Relaxed surfaces of PbZrO4 (I41/a)

Miller indices refer to the conventional cell with roughly a = 5.2 Å, c = 10.7 Å. A slab's termination, or an adsorbate's site, needn't be the most stable one. Unless it was free, the lattice is the bulk crystal's, which may come from another functional.

A (001) slab (16 O, 4 Pb and 4 Zr atoms), relaxed in r2SCAN+rVV10 with the first 8 atoms held:
24
Lattice="5.1968 0 0 0 5.1968 0 0 0 25.0546" pbc="T T F"
Zr 2.598 1.299 11.188
Pb 0 3.898 11.188
O 1.126 0.136 12.199
O 4.071 2.463 12.199
O 3.724 0.136 12.855
O 1.473 2.463 12.855
Zr 0 1.299 13.866
Pb 2.598 3.898 13.866
O 1.334 2.742 7.522
O 3.863 5.053 7.522
Pb 0 1.299 8.208
Zr 2.598 3.898 8.645
O 1.32 0.174 9.404
O 3.877 2.424 9.404
O 1.532 2.823 10.263
O 3.664 4.973 10.263
O 4.131 2.823 14.791
O 1.066 4.973 14.791
O 3.918 0.174 15.65
O 1.278 2.424 15.65
Zr 0 3.898 16.409
Pb 2.598 1.299 16.846
O 3.932 2.742 17.532
O 1.265 5.053 17.532

A (114) slab (40 O, 10 Pb and 10 Zr atoms), relaxed in r2SCAN+rVV10:
60
Lattice="7.3495 0 0 3.6747 9.0937 0 0 0 26.6296" pbc="T T F"
O 8.354 7.535 7.544
O 4.467 7.446 7.555
O 2.699 0.906 8.35
O 6.507 0.996 8.277
Pb 6.404 7.836 8.253
Zr 10.088 8.018 8.479
Pb 4.595 1.683 9.332
O 4.638 4.043 9.548
Zr 0.873 1.652 9.734
O 8.231 3.863 9.784
O 4.357 8.721 9.864
O 6.489 6.623 10.022
O 8.546 8.732 9.96
O 10.025 6.638 10.188
O 2.843 2.141 10.546
O 6.328 2.339 10.472
Pb 2.791 4.564 10.505
Zr 6.417 4.591 10.688
Pb 4.591 7.628 11.608
Zr 8.265 7.766 11.702
O 0.911 1.346 11.832
O 4.857 5.613 11.92
O 8.011 5.655 11.907
O 4.586 0.826 12.324
O 6.369 8.465 12.312
O 2.984 3.834 12.471
O 6.247 3.773 12.606
O 10.157 8.147 12.584
Zr 2.783 1.739 12.764
Pb 6.413 1.681 12.799
Pb 8.285 4.811 13.83
Zr 4.567 4.753 13.866
O 1.102 2.719 14.023
O 8.217 7.438 14.046
O 4.366 2.658 14.158
O 2.763 5.666 14.306
O 4.656 7.12 14.318
O 6.688 0.836 14.723
O 2.492 0.879 14.709
O 6.438 5.146 14.798
Zr 10.109 7.82 14.927
Pb 6.433 7.958 15.021
Zr 0.933 1.9 15.942
Pb 4.558 1.928 16.124
O 4.506 4.351 16.084
O 8.371 4.153 16.157
O 8.349 8.948 16.441
O 4.535 8.962 16.608
O 9.828 6.854 16.67
O 6.468 2.629 16.846
O 6.667 6.865 16.766
Zr 6.477 4.84 16.896
O 2.712 2.449 17.082
Pb 2.754 4.809 17.298
Zr 8.286 7.567 18.151
O 4.651 5.586 18.28
O 8.192 5.496 18.352
Pb 4.62 7.75 18.377
O 6.557 8.14 19.075
O 10.02 8.051 19.086

A (213) slab (48 O, 12 Pb and 12 Zr atoms), relaxed in r2SCAN+rVV10 with the first 28 atoms held:
72
Lattice="6.495 0 0 2.0791 11.433 0 0 0 26.229" pbc="T T F"
O 5.062 6.959 10.938
Pb 6.95 10.547 10.923
Pb 1.624 0.886 11.41
O 3.512 4.474 11.396
O 0.667 2.736 11.512
O 5.092 10.092 11.754
Zr 4.871 2.657 11.897
O 5.581 0.661 12.128
O 7.409 6.426 12.153
Zr 1.624 4.429 12.384
O 3.482 8.427 12.528
O 5.828 4.351 12.769
O 2.983 2.612 12.886
Pb 4.871 6.201 12.871
O 1.433 0.128 13.343
Pb 1.624 7.972 13.358
O 7.162 9.822 13.46
O 3.013 5.746 13.701
Zr 4.871 9.744 13.845
O 5.33 2.079 14.101
O 5.581 7.748 14.076
Zr 6.04 0.083 14.332
O 1.403 4.081 14.475
O 3.749 0.005 14.717
Pb 2.792 1.854 14.819
O 2.983 9.699 14.833
Pb 6.04 3.626 15.306
O 1.433 7.214 15.291
Pb 5.44 9.577 7.368
O 2.655 0.356 7.508
O 5.785 1.852 7.626
O 5.512 5.272 8.107
O 3.303 9.523 8.144
O 2.791 3.52 8.214
O 6.133 6.51 8.224
Zr 0.62 0.006 8.305
Zr 3.852 1.635 8.56
Pb 6.905 3.417 8.824
O 7.154 11.181 8.858
O 1.393 1.597 9.297
Pb 3.588 5.094 9.397
O 2.728 7.037 9.515
O 5.66 8.856 9.456
O 5.037 3.119 9.844
O 1.089 5.002 10.094
Zr 7.006 7.054 10.078
Zr 3.764 8.721 10.342
O 2.962 10.727 10.28
O 3.59 1.204 10.587
O 7.959 8.709 10.848
O 5.031 5.464 15.381
O 0.826 1.537 15.642
O 3.533 3.447 15.949
Zr 2.731 5.452 15.887
O 5.406 9.171 16.135
Zr 5.984 7.119 16.151
O 7.953 11.054 16.385
O 3.767 7.136 16.714
O 7.33 5.317 16.773
Pb 2.907 9.079 16.832
O 3.023 1.143 16.932
O 5.836 2.993 17.371
Pb 6.085 10.756 17.405
Zr 0.563 1.105 17.669
Zr 3.796 2.734 17.924
O 6.857 7.664 18.005
O 3.704 10.654 18.015
O 3.192 4.65 18.085
O 7.478 8.902 18.122
O 5.126 0.888 18.603
O 1.76 2.384 18.721
Pb 1.055 4.596 18.861

A (112) slab (32 O, 8 Pb and 8 Zr atoms), relaxed in r2SCAN+rVV10:
48
Lattice="6.495 0 0 0 7.3495 0 0 0 26.0202" pbc="T T F"
O 5.465 0.322 7.494
O 5.848 4.598 7.596
O 2.9 2.805 7.809
O 2.693 6.401 7.957
Pb 3.821 4.638 8.387
Zr 3.808 0.862 8.483
Pb 0.579 2.898 8.495
Zr 0.371 6.518 8.556
O 1.385 0.978 8.702
O 5.194 2.368 9.358
O 1.194 4.685 9.36
O 4.961 6.459 9.515
O 3.547 4.249 10.473
O 3.51 1.082 10.567
O 0.849 6.574 10.739
O 0.693 2.748 11.044
Zr 4.901 2.751 11.433
Pb 1.663 0.973 11.535
Zr 1.699 4.629 11.45
Pb 4.897 6.445 11.596
O 5.855 4.612 11.927
O 5.592 0.919 12.272
O 2.97 2.946 12.429
O 2.982 6.197 12.385
O 1.446 0.729 13.591
O 1.434 4.827 13.635
O 5.319 2.756 13.748
O 5.056 6.412 14.093
Pb 6.013 4.579 14.424
Pb 2.752 2.702 14.485
Zr 6.01 0.923 14.587
Zr 2.717 6.395 14.57
O 3.723 0.926 14.976
O 3.567 4.45 15.281
O 0.906 2.592 15.453
O 0.869 6.775 15.547
O 5.95 4.566 16.506
O 5.717 1.306 16.663
O 3.222 6.34 16.66
O 3.031 2.697 17.318
Pb 3.837 0.777 17.526
Zr 0.608 2.812 17.537
Zr 4.045 4.507 17.464
Pb 0.595 6.386 17.633
O 1.723 4.623 18.063
O 1.516 0.869 18.211
O 5.063 6.426 18.424
O 5.446 3.353 18.526

A (001) slab (24 O, 6 Pb and 6 Zr atoms), relaxed in r2SCAN+rVV10 with the first 16 atoms held:
36
Lattice="5.1968 0 0 0 5.1968 0 0 0 30.41" pbc="T T F"
O 1.126 0.136 12.199
O 4.071 2.463 12.199
O 3.724 0.136 12.855
O 1.473 2.463 12.855
Zr 0 1.299 13.866
Pb 2.598 3.898 13.866
O 4.033 2.772 14.877
O 1.163 5.023 14.877
O 4.033 0.173 15.533
O 1.163 2.425 15.533
Pb 2.598 1.299 16.544
Zr 0 3.898 16.544
O 3.724 2.734 17.555
O 1.473 5.061 17.555
O 1.126 2.734 18.211
O 4.071 5.061 18.211
O 1.347 2.731 7.518
O 3.85 5.064 7.518
Pb 0 1.299 8.203
Zr 2.598 3.898 8.642
O 1.293 0.15 9.402
O 3.904 2.448 9.402
O 1.546 2.813 10.262
O 3.651 4.982 10.262
Pb 0 3.898 11.149
Zr 2.598 1.299 11.223
Zr 2.598 3.898 19.187
Pb 0 1.299 19.261
O 1.546 0.215 20.148
O 3.651 2.384 20.148
O 1.293 2.749 21.008
O 3.904 5.046 21.008
Zr 2.598 1.299 21.768
Pb 0 3.898 22.207
O 1.347 0.132 22.892
O 3.85 2.466 22.892

A (112) slab (48 O, 12 Pb and 12 Zr atoms), relaxed in r2SCAN+rVV10 with the first 24 atoms held:
72
Lattice="6.495 0 0 0 7.3495 0 0 0 32.0803" pbc="T T F"
O 1.433 0.7 13.56
O 1.403 4.812 13.604
O 5.33 2.783 13.773
O 5.083 6.404 14.133
Zr 6.04 0.919 14.525
Pb 2.792 2.756 14.525
Pb 6.04 4.593 14.525
Zr 2.792 6.431 14.525
O 3.749 0.945 14.917
O 3.502 4.567 15.277
O 0.934 2.537 15.446
O 0.904 6.649 15.49
O 5.818 1.137 16.634
O 5.848 4.375 16.59
O 3.251 6.457 16.803
O 3.003 2.729 17.164
Pb 3.961 0.919 17.555
Zr 0.713 2.756 17.555
Zr 3.961 4.593 17.555
Pb 0.713 6.431 17.555
O 1.67 4.62 17.947
O 1.423 0.892 18.307
O 5.32 2.975 18.52
O 5.35 6.212 18.476
O 5.473 0.34 7.491
O 5.837 4.598 7.588
O 2.895 2.804 7.804
O 2.689 6.409 7.956
Pb 3.813 4.637 8.393
Zr 3.811 0.87 8.474
Pb 0.567 2.905 8.492
Zr 0.377 6.524 8.551
O 1.378 0.988 8.724
O 5.185 2.378 9.362
O 1.184 4.693 9.355
O 4.962 6.451 9.497
O 3.525 4.24 10.476
O 3.522 1.064 10.561
O 0.844 6.582 10.751
O 0.685 2.748 11.046
Zr 4.894 2.77 11.441
Pb 1.681 0.99 11.52
Zr 1.675 4.625 11.465
Pb 4.916 6.446 11.574
O 5.848 4.612 11.892
O 5.559 0.925 12.289
O 2.967 2.926 12.444
O 3.01 6.177 12.398
O 3.785 0.748 19.636
O 3.742 4.847 19.683
O 1.194 2.75 19.791
O 0.904 6.412 20.188
Pb 1.837 4.578 20.506
Zr 1.859 0.905 20.639
Pb 5.072 2.685 20.56
Zr 5.077 6.399 20.616
O 6.068 0.927 21.035
O 5.909 4.442 21.329
O 3.231 2.61 21.519
O 3.227 6.784 21.604
O 1.791 4.573 22.583
O 1.567 1.297 22.718
O 5.568 6.332 22.725
O 5.374 2.686 23.356
Zr 6.375 4.5 23.529
Pb 6.185 0.77 23.588
Zr 2.941 2.805 23.606
Pb 2.94 6.387 23.688
O 4.064 4.615 24.124
O 3.858 0.87 24.276
O 0.915 6.426 24.492
O 1.279 3.335 24.589

A (114) slab (64 O, 16 Pb and 16 Zr atoms), relaxed in r2SCAN+rVV10 with the first 36 atoms held:
96
Lattice="7.3495 0 0 3.6747 9.0937 0 0 0 33.122" pbc="T T F"
Zr 4.593 4.777 13.856
Pb 8.268 4.777 13.856
O 8.242 7.42 13.992
O 1.137 2.718 14.105
O 4.375 2.675 14.137
O 4.62 7.067 14.25
O 2.729 5.549 14.544
O 2.537 0.804 14.688
O 6.649 0.847 14.657
O 6.457 5.195 14.801
Pb 6.431 7.839 14.938
Zr 10.105 7.839 14.938
Zr 0.919 1.807 16.02
Pb 4.593 1.807 16.02
O 4.567 4.45 16.156
O 4.375 8.799 16.301
O 8.487 8.842 16.27
O 8.295 4.097 16.414
O 6.404 2.579 16.708
O 6.649 6.971 16.821
O 9.887 6.928 16.852
O 2.783 2.226 16.966
Pb 2.756 4.869 17.102
Zr 6.431 4.869 17.102
Pb 4.593 7.931 18.184
Zr 8.268 7.931 18.184
O 0.892 1.48 18.321
O 4.812 5.872 18.434
O 8.05 5.829 18.465
O 4.62 1.127 18.578
O 6.404 8.703 18.872
O 2.975 4.001 18.985
O 6.212 3.958 19.017
O 10.132 8.349 19.13
Zr 2.756 1.899 19.266
Pb 6.431 1.899 19.266
O 8.32 7.542 7.532
O 4.441 7.463 7.566
O 6.454 1.01 8.263
Pb 6.381 7.84 8.252
O 2.649 0.907 8.393
Zr 10.054 8.029 8.478
Pb 4.6 1.69 9.339
O 4.648 4.035 9.546
Zr 0.907 1.659 9.746
O 8.236 3.862 9.775
O 4.289 8.743 9.881
O 6.454 6.62 10.019
O 8.517 8.731 9.951
O 9.992 6.633 10.175
O 6.34 2.331 10.493
Pb 2.802 4.564 10.517
O 2.864 2.166 10.564
Zr 6.434 4.588 10.688
Pb 4.592 7.616 11.593
Zr 8.271 7.744 11.697
O 0.937 1.369 11.847
O 4.82 5.589 11.899
O 8.004 5.64 11.916
O 4.577 0.815 12.319
O 6.365 8.432 12.304
O 2.934 3.873 12.502
O 6.258 3.78 12.616
O 10.159 8.104 12.586
Zr 2.787 1.743 12.8
Pb 6.406 1.684 12.758
Zr 4.562 4.933 20.322
Pb 8.293 4.992 20.364
O 8.441 2.895 20.506
O 8.214 7.665 20.536
O 4.415 2.803 20.62
O 2.773 5.861 20.803
O 4.659 7.338 20.818
O 6.695 1.036 21.206
O 2.53 1.087 21.223
O 6.412 5.307 21.275
Zr 10.102 8.026 21.425
Pb 6.432 8.154 21.529
Zr 0.916 2.088 22.434
Pb 4.547 2.111 22.605
O 8.358 4.345 22.629
O 4.485 4.509 22.558
O 4.707 0.043 22.947
O 0.896 0.056 23.103
O 6.735 7.027 23.241
O 9.857 7.039 23.171
O 6.463 2.814 23.347
Zr 6.442 5.017 23.375
O 2.701 2.641 23.576
Pb 2.75 4.985 23.783
Zr 8.32 7.741 24.644
O 4.701 5.768 24.729
O 8.244 5.666 24.859
Pb 4.643 7.929 24.87
O 10.054 8.227 25.59
O 6.583 8.307 25.556

A (001) slab (20 O, 5 Pb and 5 Zr atoms), relaxed in r2SCAN+rVV10:
30
Lattice="5.1968 0 0 0 5.1968 0 0 0 27.7323" pbc="T T F"
O 1.4 2.689 7.458
O 3.797 5.107 7.458
Pb 0 1.299 8.109
Zr 2.598 3.898 8.59
O 1.19 0.061 9.313
O 4.007 2.537 9.313
O 1.606 2.782 10.239
O 3.591 5.013 10.239
Pb 0 3.898 10.995
Zr 2.598 1.299 11.27
O 1.086 0.109 12.119
O 4.111 2.489 12.119
O 3.676 0.205 12.919
O 1.521 2.394 12.919
Zr 0 1.299 13.866
Pb 2.598 3.898 13.866
O 4.103 2.82 14.813
O 1.094 4.975 14.813
O 4.007 0.214 15.613
O 1.19 2.385 15.613
Zr 0 3.898 16.462
Pb 2.598 1.299 16.738
O 3.714 2.905 17.493
O 1.483 4.89 17.493
O 3.959 0.109 18.419
O 1.238 2.489 18.419
Zr 2.598 3.898 19.142
Pb 0 1.299 19.624
O 3.808 2.699 20.274
O 1.389 5.096 20.274

A (001) slab with Pb2O6 beyond the crystal's formula (38 O, 10 Pb and 8 Zr atoms), relaxed in r2SCAN+rVV10:
56
Lattice="7.3495 0 0 0 7.3495 0 0 0 28.3886" pbc="T T F"
Pb 4.654 4.92 7.788
O 2.011 1.776 8.315
O 1.243 0.786 8.813
O 4.84 2.843 8.883
O 7.162 1.296 8.996
O 4.432 7.082 9.098
O 2.811 4.912 9.16
O 6.43 4.967 9.254
Pb 2.923 2.892 9.972
Pb 6.324 6.914 10.101
Zr 6.322 3.174 10.314
Zr 2.909 6.516 10.383
O 1.033 3.213 10.886
O 0.83 6.733 11.136
O 4.458 3.337 11.368
O 2.778 1.041 11.537
O 4.795 6.462 11.561
O 6.402 1.366 11.748
O 2.825 5.31 12.042
O 6.442 4.398 12.053
Pb 1.022 4.581 12.742
Zr 0.89 0.827 12.842
Pb 4.55 0.961 12.832
Zr 4.639 4.705 13.021
O 1.272 2.724 13.658
O 4.432 2.737 13.907
O 0.576 6.353 13.857
O 2.564 0.719 14.232
O 4.786 6.631 14.157
O 6.773 0.996 14.532
O 2.917 4.612 14.482
O 6.077 4.625 14.73
Zr 2.711 2.645 15.368
Zr 6.46 6.522 15.547
Pb 6.327 2.768 15.647
Pb 2.799 6.389 15.557
O 4.525 2.04 16.347
O 0.908 2.951 16.335
O 0.948 5.983 16.641
O 2.555 0.888 16.827
O 4.571 6.308 16.851
O 2.892 4.012 17.021
O 6.519 0.616 17.253
O 6.317 4.137 17.503
Zr 4.441 0.833 18.005
Zr 1.027 4.176 18.075
Pb 1.026 0.435 18.288
Pb 4.427 4.457 18.417
O 0.919 2.382 19.135
O 4.538 2.438 19.228
O 2.918 0.268 19.291
O 0.188 6.054 19.392
O 2.509 4.506 19.505
O 6.107 6.563 19.576
O 5.339 5.574 20.074
Pb 2.696 2.429 20.601

A (001) slab with Pb2 beyond the crystal's formula (40 O, 12 Pb and 10 Zr atoms), relaxed in r2SCAN+rVV10:
62
Lattice="5.1968 0 0 0 10.3937 0 0 0 30.41" pbc="T T F"
O 4.843 1.441 7.352
O 2.952 3.756 7.352
Pb 1.104 0.118 8.206
Pb 1.494 5.079 8.206
Zr 3.898 2.598 8.566
O 2.421 1.48 9.504
O 0.177 3.717 9.504
O 5.143 1.137 10.147
O 2.652 4.059 10.147
O 0.234 6.635 10.057
O 2.365 8.955 10.057
Pb 4.165 5.243 10.961
Pb 3.631 10.347 10.961
Zr 1.299 2.598 11.148
Zr 1.299 7.795 11.322
O 2.831 6.538 11.956
O 4.964 9.053 11.956
O 2.548 1.205 12.193
O 0.051 3.992 12.193
O 0.212 1.478 12.86
O 2.386 3.718 12.86
O 0.322 6.61 12.903
O 2.276 8.98 12.903
Pb 3.898 7.795 13.657
Pb 3.898 2.598 13.752
Zr 1.318 0.088 13.953
Zr 1.28 5.109 13.953
O 2.848 6.325 14.75
O 4.947 9.265 14.75
O 2.833 1.169 14.859
O 4.962 4.027 14.859
O 0.235 6.366 15.551
O 2.364 9.224 15.551
O 0.25 1.128 15.66
O 2.349 4.069 15.66
Zr 3.916 5.285 16.457
Zr 3.879 10.306 16.457
Pb 1.299 7.795 16.658
Pb 1.299 2.598 16.753
O 2.921 1.413 17.507
O 4.874 3.783 17.507
O 2.81 6.675 17.55
O 4.985 8.915 17.55
O 5.146 6.401 18.217
O 2.649 9.189 18.217
O 0.233 1.341 18.454
O 2.366 3.856 18.454
Zr 3.898 2.598 19.088
Zr 3.898 7.795 19.262
Pb 1.566 0.046 19.45
Pb 1.032 5.15 19.45
O 2.545 6.334 20.263
O 0.053 9.256 20.263
O 2.832 1.438 20.353
O 4.963 3.758 20.353
O 5.02 6.677 20.906
O 2.776 8.913 20.906
Zr 1.299 7.795 21.844
Pb 3.703 5.314 22.204
Pb 4.093 10.276 22.204
O 2.245 6.638 23.058
O 0.354 8.953 23.058

A (001) slab with Pb4O4 beyond the crystal's formula (36 O, 12 Pb and 8 Zr atoms), relaxed in r2SCAN+rVV10:
56
Lattice="7.3495 0 0 0 7.3495 0 0 0 28.3886" pbc="T T F"
Pb 0.841 1.096 7.533
Pb 4.583 4.697 7.747
O 4.575 2.716 8.878
O 4.633 6.671 8.896
O 2.313 0.796 8.986
O 6.84 1.249 9.124
O 6.501 4.624 9.119
O 2.673 4.795 9.104
Pb 2.827 2.759 10.045
Pb 6.381 6.6 10.077
Zr 2.953 6.491 10.242
Zr 6.236 2.941 10.311
O 0.989 2.95 10.952
O 0.853 6.643 11.037
O 4.437 3.14 11.392
O 4.765 6.436 11.447
O 2.774 0.896 11.673
O 6.417 1.302 11.86
O 6.431 4.383 11.945
O 2.813 5.162 11.917
Pb 0.995 4.591 12.731
Zr 0.899 0.872 12.82
Pb 4.556 0.933 12.864
Zr 4.615 4.651 12.968
O 1.222 2.75 13.712
O 0.581 6.387 13.773
O 4.439 2.727 13.943
O 4.794 6.56 14.052
O 2.556 0.789 14.336
O 2.91 4.622 14.446
O 6.768 0.962 14.616
O 6.128 4.599 14.677
Zr 2.735 2.698 15.421
Pb 2.793 6.417 15.524
Zr 6.45 6.477 15.568
Pb 6.355 2.759 15.658
O 0.919 2.966 16.443
O 4.537 2.187 16.471
O 0.933 6.047 16.528
O 4.576 6.454 16.716
O 2.585 0.913 16.941
O 2.913 4.21 16.996
O 6.496 0.706 17.351
O 6.36 4.4 17.436
Zr 4.397 0.858 18.147
Zr 1.114 4.408 18.077
Pb 0.969 0.75 18.311
Pb 4.522 4.59 18.343
O 4.676 2.555 19.284
O 0.848 2.726 19.27
O 0.51 6.1 19.264
O 5.036 6.554 19.402
O 2.716 0.678 19.492
O 2.774 4.633 19.511
Pb 2.767 2.653 20.642
Pb 6.509 6.253 20.856

A (001) slab (40 O, 10 Pb and 10 Zr atoms), relaxed in r2SCAN+rVV10:
60
Lattice="7.3495 0 0 0 7.3495 0 0 0 30.41" pbc="T T F"
O 4.645 0.072 7.03
O 3.244 7.27 7.493
Pb 3.751 4.817 8.15
Zr 4.452 0.813 8.888
O 4.276 2.799 9.322
O 4.572 6.218 9.73
O 2.383 4.723 10.036
O 6.248 0.895 10.096
O 2.8 0.735 10.223
O 6.678 4.267 10.231
Pb 2.77 2.827 10.958
Pb 6.432 6.213 10.956
Zr 6.389 2.637 11.297
Zr 2.925 6.325 11.3
O 1.007 2.385 11.98
O 0.865 6.403 12.028
O 4.481 2.668 12.178
O 4.775 6.114 12.295
O 2.803 4.651 12.792
O 2.76 0.396 12.944
O 6.453 1.061 12.901
O 6.432 4.088 13.008
Zr 0.94 0.889 13.839
Pb 4.586 0.917 13.837
Pb 0.957 4.61 13.789
Zr 4.64 4.608 13.945
O 1.222 2.761 14.736
O 0.628 6.385 14.804
O 4.413 2.697 14.924
O 4.826 6.471 14.898
O 2.523 0.879 15.512
O 2.937 4.653 15.486
O 6.722 0.965 15.606
O 6.127 4.589 15.674
Zr 2.709 2.742 16.465
Pb 6.392 2.74 16.621
Pb 2.763 6.432 16.573
Zr 6.41 6.46 16.571
O 0.917 3.262 17.402
O 0.897 6.288 17.509
O 4.59 6.953 17.466
O 4.546 2.698 17.618
O 2.574 1.235 18.115
O 2.868 4.682 18.232
O 6.484 0.946 18.382
O 6.343 4.964 18.431
Zr 4.425 1.025 19.11
Zr 0.961 4.713 19.113
Pb 0.918 1.136 19.454
Pb 4.58 4.522 19.452
O 0.672 3.082 20.179
O 4.55 6.614 20.187
O 1.101 6.454 20.314
O 4.967 2.627 20.374
O 2.778 1.131 20.68
O 3.073 4.55 21.088
Zr 2.897 6.537 21.522
Pb 3.599 2.532 22.26
O 4.105 0.079 22.917
O 2.704 7.278 23.38

A (001) slab with PbZrO2 beyond the crystal's formula (30 O, 8 Pb and 8 Zr atoms), relaxed in r2SCAN+rVV10:
46
Lattice="7.3495 0 0 0 7.3495 0 0 0 25.0546" pbc="T T F"
O 6.704 0.941 7.431
O 7.146 4.643 7.42
O 3.3 0.814 7.479
Pb 4.99 4.549 7.859
Pb 1.303 0.851 8.055
Zr 5.003 0.923 8.648
Zr 1.039 4.602 8.86
O 1.583 2.645 9.095
O 5.202 6.294 9.242
O 5.115 2.855 9.388
O 1.436 6.564 9.376
O 6.541 0.973 10.225
O 2.81 4.644 10.247
O 3.525 0.781 10.335
O 7.103 4.471 10.352
Pb 2.823 2.665 11.015
Pb 6.429 6.406 11.073
Zr 6.378 2.728 11.267
Zr 2.765 6.428 11.281
O 1.006 2.425 12.034
O 4.676 6.144 12.148
O 0.877 6.681 12.109
O 4.539 3.009 12.162
O 2.798 0.668 12.946
O 6.349 1.205 12.906
O 6.485 4.34 12.893
O 2.668 4.924 13.021
Zr 0.91 0.922 13.774
Zr 4.646 4.621 13.787
Pb 4.595 0.943 13.982
Pb 0.852 4.684 14.04
O 3.921 2.878 14.702
O 0.15 6.568 14.72
O 0.864 2.705 14.808
O 4.484 6.376 14.83
O 2.239 0.785 15.678
O 5.909 4.495 15.666
O 5.822 1.055 15.813
O 2.092 4.705 15.959
Zr 2.636 2.747 16.194
Zr 6.021 6.426 16.406
Pb 2.372 6.498 17
Pb 6.034 2.8 17.195
O 3.878 2.707 17.635
O 4.32 6.408 17.623
O 0.375 6.535 17.576
